Relaxed crystal structures

Y3S5 (P63/mmc), relaxed in r2SCAN+rVV10:
{"group": "P6_3/mmc", "cell": {"a": 4.443, "c": 23.821}, "sites": [["Y", "2b", 0, 0, 0.25], ["Y", "4f", "1/3", "2/3", 0.5797], ["S", "2c", "1/3", "2/3", 0.25], ["S", "4e", 0, 0, 0.1366], ["S", "4f", "1/3", "2/3", 0.0408]]}

Y3S5 (P21/c), relaxed in r2SCAN+rVV10:
{"group": "P2_1/c", "cell": {"a": 7.792, "b": 5.353, "c": 16.418, "beta": 89.33}, "sites": [["Y", "4e", 0.2803, 0.0329, 0.0905], ["Y", "4e", 0.7366, 0.4808, 0.0818], ["Y", "4e", 0.7385, 0.0117, 0.2476], ["S", "4e", 0.6365, -0.0092, 0.0843], ["S", "4e", 0.3645, 0.5197, 0.0839], ["S", "4e", 0.366, 0.0102, 0.2532], ["S", "4e", 0.0017, 0.276, 0.1759], ["S", "4e", -0.0141, 0.1879, -0.0199]]}

Y3S5 (P21/c), relaxed in r2SCAN+rVV10:
{"group": "P2_1/c", "cell": {"a": 3.856, "b": 23.368, "c": 7.613, "beta": 89.86}, "sites": [["Y", "4e", 0.6911, 0.0453, 0.7757], ["Y", "4e", 0.197, 0.1234, 0.2286], ["Y", "4e", 0.6862, 0.2205, 0.8126], ["S", "4e", 0.7272, 0.0425, 0.1324], ["S", "4e", 0.2046, 0.1278, 0.8502], ["S", "4e", 0.6853, 0.1644, 0.4409], ["S", "4e", 0.1839, 0.232, 0.1029], ["S", "4e", 0.1423, 0.0385, 0.5086]]}

Y3S5 (P21), relaxed in r2SCAN+rVV10:
{"group": "P2_1", "cell": {"a": 7.65, "b": 3.86, "c": 45.791, "beta": 90.94}, "sites": [["Y", "2a", 0.2254, 0.25, 0.0207], ["Y", "2a", 0.7827, 0.8333, 0.0657], ["Y", "2a", 0.2312, 0.3279, 0.1068], ["Y", "2a", 0.7854, 0.7307, 0.1525], ["Y", "2a", 0.2454, 0.231, 0.1921], ["Y", "2a", 0.8424, 0.7217, 0.2423], ["Y", "2a", 0.3499, 0.7133, 0.2701], ["Y", "2a", 0.7519, 0.2152, 0.325], ["Y", "2a", 0.2164, 0.7146, 0.3506], ["Y", "2a", 0.6093, 0.2149, 0.4062], ["Y", "2a", 0.1117, 0.2148, 0.4316], ["Y", "2a", 0.7307, 0.7148, 0.4873], ["S", "2a", 0.8683, 0.2768, 0.0214], ["S", "2a", 0.1385, 0.8028, 0.0647], ["S", "2a", 0.8752, 0.3015, 0.1076], ["S", "2a", 0.1434, 0.7619, 0.1506], ["S", "2a", 0.4986, 0.7061, 0.0244], ["S", "2a", 0.5076, 0.3853, 0.0627], ["S", "2a", 0.506, 0.8829, 0.1106], ["S", "2a", 0.5189, 0.1914, 0.1495], ["S", "2a", 0.8693, 0.2423, 0.1944], ["S", "2a", 0.4623, 0.7192, 0.2124], ["S", "2a", 0.1272, 0.213, 0.2477], ["S", "2a", 0.6396, 0.219, 0.2667], ["S", "2a", 0.9647, 0.7154, 0.3034], ["S", "2a", 0.3631, 0.2142, 0.3152], ["S", "2a", 0.6056, 0.7149, 0.3607], ["S", "2a", 1.0023, 0.2147, 0.3718], ["S", "2a", 0.3264, 0.7148, 0.4088], ["S", "2a", 0.8285, 0.7148, 0.429], ["S", "2a", 0.5119, 0.2148, 0.466], ["S", "2a", 0.1168, 0.7148, 0.4771]]}

Y3S5 (P2), relaxed in r2SCAN+rVV10:
{"group": "P2", "cell": {"a": 12.28, "b": 15.519, "c": 7.695, "beta": 70.04}, "sites": [["Y", "2e", 0.1748, 0.1545, 0.9012], ["Y", "2e", 0.1586, 0.138, 0.4045], ["Y", "2e", 0.5044, 0.1371, 0.7394], ["Y", "2e", -0.0004, 0.3736, 0.2519], ["Y", "2e", 0.3349, 0.3732, 0.0843], ["Y", "2e", 0.3351, 0.3744, 0.5822], ["Y", "2e", 0.1656, 0.6339, 0.9158], ["Y", "2e", 0.1653, 0.6325, 0.4184], ["Y", "2e", 0.5007, 0.6332, 0.7476], ["Y", "2e", -0.0044, 0.8698, 0.2606], ["Y", "2e", 0.3252, 0.8527, 0.099], ["Y", "2e", 0.3414, 0.869, 0.5954], ["S", "2e", -0.003, 0.1887, 0.2433], ["S", "2e", 0.3385, 0.1892, 0.0803], ["S", "2e", 0.337, 0.1928, 0.5801], ["S", "2e", 0.1674, 0.3309, 0.9175], ["S", "2e", 0.166, 0.3241, 0.4147], ["S", "2e", 0.4998, 0.3248, 0.7497], ["S", "2e", 0.0004, 0.682, 0.2504], ["S", "2e", 0.3323, 0.6763, 0.0832], ["S", "2e", 0.3343, 0.683, 0.5843], ["S", "2e", 0.1616, 0.8178, 0.9195], ["S", "2e", 0.163, 0.814, 0.42], ["S", "2e", 0.5027, 0.8184, 0.7574], ["S", "1a", 0, 0.5041, 0], ["S", "1b", 0, 0.5029, 0.5], ["S", "2e", 0.3351, 0.5038, 0.8318], ["S", "2e", 0.3328, 0.5033, 0.3355], ["S", "1b", 0, 0.0045, 0.5], ["S", "1d", 0.5, 0.0023, 0.5], ["S", "2e", 0.1631, 0.0105, 0.0947], ["S", "2e", 0.6631, -0.0034, 0.0948], ["S", "2e", 0.2995, 0.004, 0.3572], ["S", "2e", 0.7996, 0.003, 0.3571]]}

Y6S11 (P2/c), relaxed in r2SCAN+rVV10:
{"group": "P2/c", "cell": {"a": 7.817, "b": 7.85, "c": 12.625, "beta": 111.85}, "sites": [["Y", "4g", 0.1021, 0.2424, 0.4053], ["Y", "4g", 0.2365, 0.2341, 0.7458], ["Y", "4g", 0.3969, 0.2023, 0.0778], ["S", "2e", 0, 0.5039, 0.25], ["S", "4g", 0.0855, 0.1204, 0.9086], ["S", "4g", 0.1422, 0.4983, 0.5509], ["S", "4g", 0.2566, 0.1403, 0.2456], ["S", "4g", 0.4038, 0.4838, 0.4145], ["S", "4g", 0.4206, 0.1443, 0.589]]}

Y3S5 (P21/m), relaxed in r2SCAN+rVV10:
{"group": "P2_1/m", "cell": {"a": 12.197, "b": 3.941, "c": 15.358, "beta": 102.81}, "sites": [["Y", "2e", 0.0352, 0.25, 0.3773], ["Y", "2e", 0.0812, 0.25, 0.8722], ["Y", "2e", 0.2437, 0.25, 0.127], ["Y", "2e", 0.2626, 0.25, 0.5954], ["Y", "2e", 0.4503, 0.25, 0.876], ["Y", "2e", 0.5984, 0.25, 0.6051], ["S", "2e", 0.0624, 0.25, 0.2013], ["S", "2e", 0.1033, 0.25, 0.697], ["S", "2e", 0.2634, 0.25, 0.406], ["S", "2e", 0.4148, 0.25, 0.0444], ["S", "2e", 0.5674, 0.25, 0.4187], ["S", "2e", 0.6277, 0.25, 0.7806], ["S", "2e", 0.6592, 0.25, 0.2548], ["S", "2e", 0.7316, 0.25, 0.1413], ["S", "2e", 0.8671, 0.25, 0.9874], ["S", "2e", 0.8819, 0.25, 0.4857]]}
